Relaxed surfaces of BaO (Fm-3m)

Miller indices refer to the conventional cell with roughly a = 5.5 Å. A slab's termination, or an adsorbate's site, needn't be the most stable one. Unless it was free, the lattice is the bulk crystal's, which may come from another functional.

A (100) slab (6 Ba and 6 O atoms), relaxed in PBEsol:
12
Lattice="3.882 0 0 0 3.882 0 0 0 29.5249" pbc="T T F"
Ba 0 0 7.919
O 1.941 1.941 8.087
O 0 0 10.493
Ba 1.941 1.941 10.623
Ba 0 0 13.394
O 1.941 1.941 13.484
O 0 0 16.041
Ba 1.941 1.941 16.131
Ba 0 0 18.902
O 1.941 1.941 19.032
O 0 0 21.438
Ba 1.941 1.941 21.606
